Relaxed structures from a DFT study of Al(iBu)3 adsorbed on α-cristobalite SiO2(101) with 4.9 single silanols per nm²

They can include metastable forms and reference structures, such as a clean host or a free molecule. Learned potentials proposed many of the starting structures, and made any amorphous part.

A slab (AlC12H43O64Si32), relaxed in r2SCAN+rVV10 with the first 40 atoms held:
152
Lattice="12.8567 0 0 -2.0524 12.6918 0 0 0 32" pbc="T T F"
H 7.08 2.814 5
H 3.353 5.987 5
H -0.375 9.16 5
H 8.755 12.333 5
H 1.73 0.184 5.474
H 10.859 3.357 5.474
H 7.132 6.53 5.474
H 3.405 9.703 5.474
O 5.86 1.102 6.332
O 2.133 4.275 6.332
O 11.262 7.448 6.332
O 7.535 10.621 6.332
Si 6.589 2.542 6.355
Si 2.862 5.715 6.355
Si -0.866 8.888 6.355
Si 8.264 12.061 6.355
Si 2.254 0.294 6.843
O 9.267 0.518 6.773
Si 11.383 3.467 6.843
O 5.539 3.691 6.773
Si 7.656 6.64 6.843
O 1.812 6.864 6.773
Si 3.929 9.813 6.843
O 10.941 10.037 6.773
O 0 2.816 6.898
O 9.129 5.989 6.898
O 5.402 9.162 6.898
O 1.675 12.335 6.898
Si 5.232 0.017 7.345
O 2.383 1.84 7.29
Si 1.505 3.19 7.345
O 11.512 5.013 7.29
Si 10.634 6.363 7.345
O 7.785 8.186 7.29
Si 6.907 9.536 7.345
O 4.058 11.358 7.29
O 7.806 2.577 7.414
O 4.078 5.75 7.414
O 0.351 8.923 7.414
O 9.48 12.096 7.414
Si 9.102 1.718 7.849
Si 10.774 11.238 7.849
O 10.408 2.67 7.864
Si 5.381 4.894 7.852
O 6.681 5.85 7.864
Si 1.651 8.069 7.857
O 2.955 9.02 7.864
O -0.773 12.187 7.867
O 5.318 0.64 8.824
O 1.506 3.787 8.85
O 10.667 7 8.824
O 6.925 10.18 8.823
O 8.871 1.137 9.333
O 10.531 10.667 9.34
O 5.209 4.327 9.356
O 1.462 7.543 9.375
O 9.242 5.297 10.225
O 5.512 8.487 10.24
O 1.775 11.654 10.195
Si 4.646 0.361 10.251
O 0.049 2.145 10.311
Si 0.864 3.542 10.313
Si 10.007 6.723 10.265
Si 6.278 9.916 10.273
O 3.608 1.573 10.53
O 8.971 7.912 10.609
O 5.247 11.102 10.638
O -0.102 4.777 10.685
Si 9.386 1.317 10.857
Si 5.7 4.526 10.889
Si 1.942 7.733 10.913
Si 11.038 10.83 10.865
O 10.842 0.64 11.013
O -0.336 10.201 10.995
O 7.17 3.916 11.133
O 3.417 7.124 11.128
O 9.55 2.877 11.243
O 5.78 6.082 11.3
Si 1.175 10.656 11.317
O -1.69 12.38 11.307
O 5.756 0.363 11.418
Si 12.357 1.059 11.386
O 2.058 3.503 11.414
Si 8.729 4.26 11.37
O 11.167 6.747 11.389
Si 4.967 7.474 11.388
O 2.031 9.29 11.364
O 7.454 9.927 11.383
Si 3.414 2.686 11.676
O 8.336 0.577 11.829
O 4.642 3.71 11.807
Si -0.359 5.928 11.801
Si 8.749 9.038 11.754
O 10.038 10.015 11.839
Si 5.051 12.225 11.799
O 0.909 6.931 11.859
O 1.287 11.54 12.692
O 12.5 1.753 12.84
O 8.962 4.942 12.83
O 5.156 8.178 12.844
H 3.335 0.825 12.929
O 3.28 1.793 13.072
H 9.849 4.856 13.206
H 6.05 8.165 13.214
O 8.389 8.328 13.173
O -0.712 5.303 13.251
H 8.755 7.453 13.344
H 4.792 10.585 13.291
O 4.904 11.54 13.252
H 1.026 11.159 13.539
H -0.154 1.218 13.614
H -0.019 4.841 13.746
H 5.8 2.404 13.83
H 2.182 4.44 13.999
H 6.482 4.756 14.226
H 1.409 0.215 14.256
H 4.734 4.583 14.448
H -0.648 10.498 14.597
H 0.84 3.555 14.743
H 8.048 2.871 14.75
C 5.709 4.283 14.84
C 5.873 2.765 14.865
C 1.898 3.847 14.882
Al 2.921 2.135 14.98
H 1.575 6.597 15.142
C 1.794 0.496 15.252
H 7.427 1.318 15.333
C 7.272 2.399 15.362
H 1.392 11.798 15.395
C 4.769 2.089 15.701
C -0.42 10.674 15.655
H 0.899 0.732 15.85
H 5.036 1.028 15.822
H 5.797 4.688 15.853
H 0.178 5.855 15.932
C 0.406 11.945 15.867
C 1.255 6.036 16.024
H 0.084 9.785 16.046
C 2.015 4.716 16.142
H -1.384 10.764 16.163
H 3.076 4.958 16.285
H 7.409 2.732 16.396
H 4.811 2.5 16.721
H 1.407 6.67 16.902
H 0.499 3.638 17.254
C 1.544 3.942 17.372
C 0.672 12.158 17.355
H 3.345 0.347 17.522
H 2.135 3.034 17.532
H 1.176 11.298 17.8
H -0.274 12.306 17.885
H 1.616 4.545 18.28

A slab (AlC12H43O64Si32), relaxed in r2SCAN+rVV10 with the first 40 atoms held:
152
Lattice="12.8567 0 0 -2.0524 12.6918 0 0 0 32" pbc="T T F"
H 7.08 2.814 5
H 3.353 5.987 5
H -0.375 9.16 5
H 8.755 12.333 5
H 1.73 0.184 5.474
H 10.859 3.357 5.474
H 7.132 6.53 5.474
H 3.405 9.703 5.474
O 5.86 1.102 6.332
O 2.133 4.275 6.332
O 11.262 7.448 6.332
O 7.535 10.621 6.332
Si 6.589 2.542 6.355
Si 2.862 5.715 6.355
Si -0.866 8.888 6.355
Si 8.264 12.061 6.355
Si 2.254 0.294 6.843
O 9.267 0.518 6.773
Si 11.383 3.467 6.843
O 5.539 3.691 6.773
Si 7.656 6.64 6.843
O 1.812 6.864 6.773
Si 3.929 9.813 6.843
O 10.941 10.037 6.773
O 0 2.816 6.898
O 9.129 5.989 6.898
O 5.402 9.162 6.898
O 1.675 12.335 6.898
Si 5.232 0.017 7.345
O 2.383 1.84 7.29
Si 1.505 3.19 7.345
O 11.512 5.013 7.29
Si 10.634 6.363 7.345
O 7.785 8.186 7.29
Si 6.907 9.536 7.345
O 4.058 11.358 7.29
O 7.806 2.577 7.414
O 4.078 5.75 7.414
O 0.351 8.923 7.414
O 9.48 12.096 7.414
Si 9.1 1.716 7.85
O 10.407 2.668 7.866
Si 5.381 4.894 7.851
O 6.681 5.849 7.864
Si 1.651 8.067 7.857
O 2.955 9.019 7.863
Si 10.779 11.239 7.854
O -0.774 12.193 7.864
O 5.29 0.662 8.817
O 1.503 3.801 8.846
O 10.646 7 8.824
O 6.939 10.177 8.822
O 8.847 1.13 9.331
O 5.205 4.327 9.355
O 1.466 7.526 9.371
O 10.589 10.675 9.357
Si 4.613 0.364 10.239
O 5.518 8.468 10.219
O 1.772 11.642 10.168
O 0.025 2.168 10.278
Si 0.851 3.558 10.305
O 9.251 5.296 10.259
Si 9.998 6.734 10.274
Si 6.274 9.902 10.259
O 3.568 1.554 10.566
O 8.962 7.925 10.622
O 5.227 11.083 10.597
O -0.111 4.791 10.693
Si 9.365 1.292 10.854
Si 5.696 4.516 10.889
Si 1.95 7.721 10.907
Si 11.058 10.87 10.895
O 10.83 0.636 10.988
O 7.165 3.912 11.134
O 3.425 7.114 11.131
O -0.313 10.28 11.12
O 9.516 2.848 11.255
O 5.777 6.07 11.311
O 2.06 9.282 11.325
Si 1.23 10.663 11.349
O -1.696 12.429 11.311
O 5.744 0.38 11.389
Si 12.332 1.095 11.368
O 2.045 3.512 11.408
Si 8.723 4.248 11.39
O 11.173 6.787 11.379
Si 4.975 7.467 11.381
O 7.432 9.935 11.387
Si 3.392 2.688 11.696
O 8.335 0.504 11.824
O 4.641 3.69 11.804
Si -0.371 5.947 11.805
Si 8.746 9.066 11.755
O 10.027 10.05 11.832
Si 5.011 12.201 11.752
O 0.914 6.932 11.862
O 12.44 1.82 12.807
O 5.201 8.198 12.822
O 1.443 11.469 12.762
O 8.957 4.906 12.857
H 3.319 0.868 12.995
O 3.244 1.835 13.12
H 9.855 4.853 13.212
O -0.771 5.337 13.249
H 6.091 8.123 13.192
O 8.381 8.379 13.185
H 2.306 11.358 13.187
O 4.67 11.467 13.162
H 4.983 10.561 13.278
H 8.845 7.575 13.436
H -0.138 1.308 13.577
H 3.434 5.642 13.601
H 5.741 2.544 13.816
H 1.523 4.083 13.82
H -0.108 4.861 13.773
H 1.334 0.107 13.984
H 7.125 1.492 14.139
H -0.677 10.451 14.476
C 6.299 2.036 14.604
H 4.4 4.511 14.561
C 3.736 5.377 14.621
H 1.336 6.698 14.598
H 5.018 0.335 14.755
C 1.726 3.892 14.887
C 1.391 0.502 15.012
Al 2.601 2.104 15.003
H 4.311 6.215 15.021
H 6.734 2.807 15.248
H 0.359 0.785 15.288
C 5.416 1.107 15.434
H 0.746 3.8 15.383
C 2.5 5.086 15.467
C -0.946 10.716 15.502
H 10.822 10.825 15.543
C 1.646 6.348 15.588
H 0.818 11.867 15.851
C -0.268 12.018 15.926
H 5.034 12.52 16.001
C 4.248 1.88 16.082
H 2.2 7.162 16.065
H 0.744 6.165 16.177
H -0.667 9.882 16.152
C 6.267 0.378 16.471
H 4.636 2.835 16.462
H 2.839 4.817 16.476
H 3.932 1.333 16.981
H 3.613 12.362 17.046
H 6.697 1.096 17.175
C -0.597 12.335 17.381
H -1.68 12.436 17.507
H 1.914 0.58 17.706
H -0.256 11.543 18.052

A slab (AlC12H43O64Si32), relaxed in r2SCAN+rVV10 with the first 40 atoms held:
152
Lattice="12.8567 0 0 -2.0524 12.6918 0 0 0 32" pbc="T T F"
H 7.08 2.814 5
H 3.353 5.987 5
H -0.375 9.16 5
H 8.755 12.333 5
H 1.73 0.184 5.474
H 10.859 3.357 5.474
H 7.132 6.53 5.474
H 3.405 9.703 5.474
O 5.86 1.102 6.332
O 2.133 4.275 6.332
O 11.262 7.448 6.332
O 7.535 10.621 6.332
Si 6.589 2.542 6.355
Si 2.862 5.715 6.355
Si -0.866 8.888 6.355
Si 8.264 12.061 6.355
Si 2.254 0.294 6.843
O 9.267 0.518 6.773
Si 11.383 3.467 6.843
O 5.539 3.691 6.773
Si 7.656 6.64 6.843
O 1.812 6.864 6.773
Si 3.929 9.813 6.843
O 10.941 10.037 6.773
O 0 2.816 6.898
O 9.129 5.989 6.898
O 5.402 9.162 6.898
O 1.675 12.335 6.898
Si 5.232 0.017 7.345
O 2.383 1.84 7.29
Si 1.505 3.19 7.345
O 11.512 5.013 7.29
Si 10.634 6.363 7.345
O 7.785 8.186 7.29
Si 6.907 9.536 7.345
O 4.058 11.358 7.29
O 7.806 2.577 7.414
O 4.078 5.75 7.414
O 0.351 8.923 7.414
O 9.48 12.096 7.414
Si 9.108 1.72 7.85
Si 5.379 4.891 7.849
O 10.407 2.678 7.862
O 6.676 5.853 7.863
Si 1.654 8.065 7.851
O 2.952 9.024 7.863
Si 10.775 11.237 7.852
O -0.775 12.188 7.864
O 5.245 0.641 8.833
O 1.52 3.837 8.823
O 10.661 7.023 8.814
O 6.896 10.178 8.826
O 8.938 1.143 9.347
O 5.207 4.298 9.342
O 1.511 7.464 9.345
O 10.535 10.666 9.344
O 9.144 5.403 10.208
Si 9.96 6.8 10.244
Si 4.573 0.462 10.288
O 0.087 2.177 10.258
Si 0.848 3.606 10.268
O 5.403 8.631 10.34
Si 6.232 10.028 10.283
O 1.669 11.777 10.307
O 3.597 1.716 10.583
O -0.183 4.81 10.59
O 8.956 8.025 10.555
O 5.264 11.269 10.606
Si 9.414 1.41 10.873
Si 5.67 4.558 10.872
Si 1.919 7.725 10.89
Si 11.04 10.865 10.871
O -0.354 10.221 11.041
O 5.781 6.149 11.149
O 10.871 0.784 11.156
O 9.542 2.989 11.183
O 7.135 3.961 11.171
O 2.024 9.303 11.198
O -1.678 12.427 11.249
O 3.386 7.139 11.26
O 5.726 0.48 11.42
Si 12.427 1.129 11.391
O 2.004 3.656 11.4
Si 8.689 4.345 11.357
O 11.109 6.797 11.383
Si 4.942 7.495 11.386
O 7.414 10.02 11.386
Si 1.166 10.662 11.37
Si 3.343 2.815 11.747
Si -0.421 5.939 11.731
Si 8.716 9.123 11.721
O 8.34 0.695 11.84
O 4.595 3.837 11.836
O 0.847 6.939 11.804
O 10.002 10.09 11.85
Si 5.03 12.37 11.786
O 8.958 5.017 12.814
O 1.35 11.306 12.845
O -0.185 1.788 12.858
O 5.304 8.055 12.916
H 9.871 4.984 13.136
H 6.265 8.202 13.055
O 8.276 8.367 13.101
H 0.718 1.737 13.199
O 3.007 2.091 13.163
O -0.773 5.235 13.156
O 4.769 11.681 13.218
H 8.686 7.528 13.343
H 3.532 1.328 13.426
H -0.315 4.421 13.389
H 2.57 8.96 13.526
H 0.034 8.7 13.612
H 1.644 10.715 13.551
H 6.347 5.632 13.74
H 5.482 11.306 13.743
H 1.537 6.841 14.355
H 5.335 3.469 14.45
C 2.659 8.659 14.579
H 7.094 3.479 14.67
H 4.006 5.531 14.694
C 0.127 8.417 14.665
C 6.16 5.446 14.807
Al 4.534 8.013 14.806
H -0.709 7.752 14.903
C 6.155 3.931 15.004
C 1.476 7.757 14.957
H 6.672 9.531 14.972
C 4.816 6.086 15.195
H 2.592 9.594 15.164
H 8.269 5.599 15.32
H 0.011 9.325 15.266
H 7.396 7.142 15.416
H 5.192 10.377 15.42
C 5.736 9.426 15.543
C 7.317 6.065 15.588
H 6.021 3.689 16.063
H 4.652 5.895 16.267
C 1.54 7.351 16.427
H 2.455 6.796 16.649
H 7.167 5.922 16.662
H 0.692 6.721 16.704
H 7.894 10.521 16.919
C 6.084 9.323 17.037
H 1.521 8.237 17.07
H 6.639 8.392 17.202
H 6.448 11.432 17.363
C 6.969 10.479 17.499
H 4.199 8.39 17.622
H 4.202 10.153 17.719
C 4.813 9.259 17.88
H 7.236 10.391 18.555
H 5.038 9.197 18.947

The free adsorbate (AlC12H27), relaxed in r2SCAN+rVV10:
40
AlC12H27
Al -0.33 -0.146 -0.573
C 2.429 2.005 -0.984
C 2.607 0.49 -1.003
C 4.037 0.128 -0.605
C 1.582 -0.212 -0.092
H 3.161 2.498 -1.627
H 1.433 2.303 -1.318
H 2.567 2.387 0.031
H 2.457 0.146 -2.036
H 4.198 -0.951 -0.644
H 4.236 0.457 0.419
H 4.77 0.605 -1.261
H 1.703 0.194 0.925
H 1.854 -1.272 0.001
C -1.661 1.655 1.589
C -1.19 2.438 0.364
C -1.995 3.727 0.215
C -1.267 1.555 -0.896
H -1.036 0.77 1.779
H -1.63 2.258 2.498
H -2.688 1.305 1.45
H -0.141 2.715 0.529
H -1.911 4.361 1.101
H -1.654 4.302 -0.648
H -3.054 3.496 0.064
H -0.886 2.111 -1.76
H -2.324 1.353 -1.116
C -0.654 -2.737 1.561
C -0.764 -3.036 0.068
C -1.593 -4.298 -0.159
C -1.342 -1.828 -0.682
H -0.253 -3.588 2.116
H 0.001 -1.882 1.754
H -1.64 -2.503 1.974
H 0.249 -3.228 -0.31
H -1.662 -4.538 -1.222
H -1.165 -5.162 0.357
H -2.61 -4.154 0.216
H -1.468 -2.08 -1.746
H -2.367 -1.644 -0.327
